Relaxed crystal structures

Mg2Ni5B4 (Fmmm), relaxed in r2SCAN:
{"group": "Fmmm", "cell": {"a": 4.842, "b": 8.595, "c": 11.014}, "sites": [["Mg", "8i", 0, 0, 0.3616], ["Ni", "4a", 0, 0, 0], ["Ni", "8e", 0.25, 0.25, 0], ["Ni", "8f", 0.25, 0.25, 0.25], ["B", "16m", 0, 0.1481, 0.1337]]}

V5Al2B4 (Immm), relaxed in r2SCAN:
{"group": "Immm", "cell": {"a": 3.033, "b": 2.966, "c": 25.871}, "sites": [["V", "2a", 0, 0, 0], ["Al", "4i", 0, 0, 0.4352], ["V", "4i", 0, 0, 0.1277], ["B", "4i", 0, 0, 0.346], ["B", "4j", 0.5, 0, 0.1917], ["V", "4j", 0.5, 0, 0.282]]}

V5Be2B4 (Immm), relaxed in r2SCAN:
{"group": "Immm", "cell": {"a": 3.021, "b": 2.926, "c": 23.217}, "sites": [["V", "2a", 0, 0, 0], ["Be", "4i", 0, 0, 0.4436], ["V", "4i", 0, 0, 0.1119], ["B", "4i", 0, 0, 0.3571], ["B", "4j", 0.5, 0, 0.1851], ["V", "4j", 0.5, 0, 0.2853]]}

V5Be2B4 (Immm), no spin, relaxed in r2SCAN:
{"group": "Immm", "cell": {"a": 3.022, "b": 2.925, "c": 23.14}, "sites": [["V", "2a", 0, 0, 0], ["Be", "4i", 0, 0, 0.4441], ["V", "4i", 0, 0, 0.1113], ["B", "4i", 0, 0, 0.3574], ["B", "4j", 0.5, 0, 0.1848], ["V", "4j", 0.5, 0, 0.2854]]}

Ti5Be2B4 (Immm), relaxed in r2SCAN:
{"group": "Immm", "cell": {"a": 3.223, "b": 3.002, "c": 24.768}, "sites": [["Ti", "2a", 0, 0, 0], ["Be", "4i", 0, 0, 0.4398], ["Ti", "4i", 0, 0, 0.1142], ["B", "4i", 0, 0, 0.3546], ["B", "4j", 0.5, 0, 0.1837], ["Ti", "4j", 0.5, 0, 0.2862]]}

Ti5Be2B4 (Immm), relaxed in PBEsol:
{"group": "Immm", "cell": {"a": 3.19, "b": 2.988, "c": 24.584}, "sites": [["Ti", "2a", 0, 0, 0], ["Be", "4i", 0, 0, 0.4409], ["Ti", "4i", 0, 0, 0.1136], ["B", "4i", 0, 0, 0.3549], ["B", "4j", 0.5, 0, 0.1836], ["Ti", "4j", 0.5, 0, 0.2861]]}

Ti5Be2B4 (Immm), relaxed in r2SCAN:
{"group": "Immm", "cell": {"a": 3.174, "b": 3.002, "c": 25.345}, "sites": [["Ti", "2a", 0, 0, 0], ["B", "4i", 0, 0, 0.465], ["B", "4j", 0.5, 0, 0.0704], ["Ti", "4j", 0.5, 0, 0.3992], ["Be", "4j", 0.5, 0, 0.154], ["Ti", "4j", 0.5, 0, 0.2846]]}

Ti5Be2B4 (Imm2), relaxed in r2SCAN:
{"group": "Imm2", "cell": {"a": 3.21, "b": 3.002, "c": 24.874}, "sites": [["Be", "2a", 0, 0, 0], ["Ti", "2a", 0, 0, 0.5574], ["B", "2a", 0, 0, 0.0885], ["B", "2b", 0, 0.5, 0.1249], ["Ti", "2b", 0, 0.5, 0.6565], ["Be", "2b", 0, 0.5, 0.2122], ["Ti", "2b", 0, 0.5, 0.7722], ["Ti", "2b", 0, 0.5, 0.3428], ["B", "2b", 0, 0.5, 0.8744], ["B", "2a", 0, 0, 0.9116], ["Ti", "2a", 0, 0, 0.4424]]}

Ti5Al2B4 (Immm), relaxed in r2SCAN:
{"group": "Immm", "cell": {"a": 3.285, "b": 3.048, "c": 26.118}, "sites": [["Ti", "2a", 0, 0, 0], ["Al", "4i", 0, 0, 0.4382], ["Ti", "4i", 0, 0, 0.1236], ["B", "4i", 0, 0, 0.3485], ["B", "4j", 0.5, 0, 0.1879], ["Ti", "4j", 0.5, 0, 0.2842]]}

Ti5Be2B4 (Immm), relaxed in r2SCAN:
{"group": "Immm", "cell": {"a": 3.148, "b": 2.962, "c": 27.324}, "sites": [["Ti", "2a", 0, 0, 0], ["B", "4i", 0, 0, 0.4675], ["B", "4j", 0.5, 0, 0.0655], ["Ti", "4j", 0.5, 0, 0.4047], ["Ti", "4j", 0.5, 0, 0.1628], ["Be", "4i", 0, 0, 0.2466]]}

Ti5Be2B4 (Cmmm), relaxed in r2SCAN:
{"group": "Cmmm", "cell": {"a": 3.103, "b": 23.232, "c": 3.312}, "sites": [["Ti", "2a", 0, 0, 0], ["B", "4j", 0, 0.462, 0.5], ["B", "4j", 0, 0.0773, 0.5], ["Ti", "4i", 0, 0.3909, 0], ["Ti", "4j", 0, 0.186, 0.5], ["Be", "4i", 0, 0.2792, 0]]}

Ti5Be2B4 (P-4m2), relaxed in r2SCAN:
{"group": "P-4m2", "cell": {"a": 3.094, "c": 12.468}, "sites": [["Ti", "1a", 0, 0, 0], ["Be", "2f", 0.5, 0.5, 0.1194], ["Ti", "2e", 0, 0, 0.228], ["B", "2f", 0.5, 0.5, 0.2912], ["B", "2g", 0, 0.5, 0.6332], ["Ti", "2g", 0, 0.5, 0.429]]}
